Relaxed crystal structures

Cs2MnF5 (P4/mmm), relaxed in r2SCAN:
{"group": "P4/mmm", "cell": {"a": 6.369, "c": 4.272}, "sites": [["Cs", "2e", 0, 0.5, 0.5], ["Mn", "1a", 0, 0, 0], ["F", "1b", 0, 0, 0.5], ["F", "4j", 0.2066, 0.2066, 0]]}

CsMnF3 (Pm-3m), relaxed in r2SCAN:
{"group": "Pm-3m", "cell": {"a": 4.324}, "sites": [["Cs", "1b", 0.5, 0.5, 0.5], ["Mn", "1a", 0, 0, 0], ["F", "3d", 0.5, 0, 0]]}

CsZnMnF6 (Imma), relaxed in r2SCAN:
{"group": "Imma", "cell": {"a": 7.157, "b": 7.688, "c": 10.242}, "sites": [["Cs", "4e", 0, 0.25, 0.3781], ["Mn", "4a", 0, 0, 0], ["Zn", "4d", 0.25, 0.25, 0.75], ["F", "4e", 0, 0.25, 0.0751], ["F", "4e", 0, 0.25, 0.6756], ["F", "16j", 0.1869, 0.0556, 0.8801]]}

Cs2ZnMnF6 (Fm-3m), relaxed in r2SCAN:
{"group": "Fm-3m", "cell": {"a": 8.535}, "sites": [["Cs", "8c", 0.25, 0.25, 0.25], ["Mn", "4a", 0, 0, 0], ["Zn", "4b", 0.5, 0.5, 0.5], ["F", "24e", 0.2545, 0, 0]]}

Cs2MnPdF6 (Fm-3m), relaxed in r2SCAN:
{"group": "Fm-3m", "cell": {"a": 8.668}, "sites": [["Cs", "8c", 0.25, 0.25, 0.25], ["Mn", "4a", 0, 0, 0], ["Pd", "4b", 0.5, 0.5, 0.5], ["F", "24e", 0.2382, 0, 0]]}

CsMnAu4 (P-6m2), relaxed in r2SCAN:
{"group": "P-6m2", "cell": {"a": 6.576, "c": 3.881}, "sites": [["Cs", "1a", 0, 0, 0], ["Mn", "1c", "1/3", "2/3", 0], ["Au", "1e", "2/3", "1/3", 0], ["Au", "3k", 0.4938, 0.5062, 0.5]]}

Cs2CdMnF6 (Fm-3m), relaxed in r2SCAN:
{"group": "Fm-3m", "cell": {"a": 8.789}, "sites": [["Cs", "8c", 0.25, 0.25, 0.25], ["Mn", "4a", 0, 0, 0], ["Cd", "4b", 0.5, 0.5, 0.5], ["F", "24e", 0.2429, 0, 0]]}

Cs2ZnMnF6 (P4/mmm), relaxed in r2SCAN:
{"group": "P4/mmm", "cell": {"a": 4.277, "c": 8.524}, "sites": [["Cs", "2h", 0.5, 0.5, 0.2546], ["Mn", "1a", 0, 0, 0], ["Zn", "1b", 0, 0, 0.5], ["F", "2f", 0, 0.5, 0], ["F", "2e", 0, 0.5, 0.5], ["F", "2g", 0, 0, 0.2602]]}
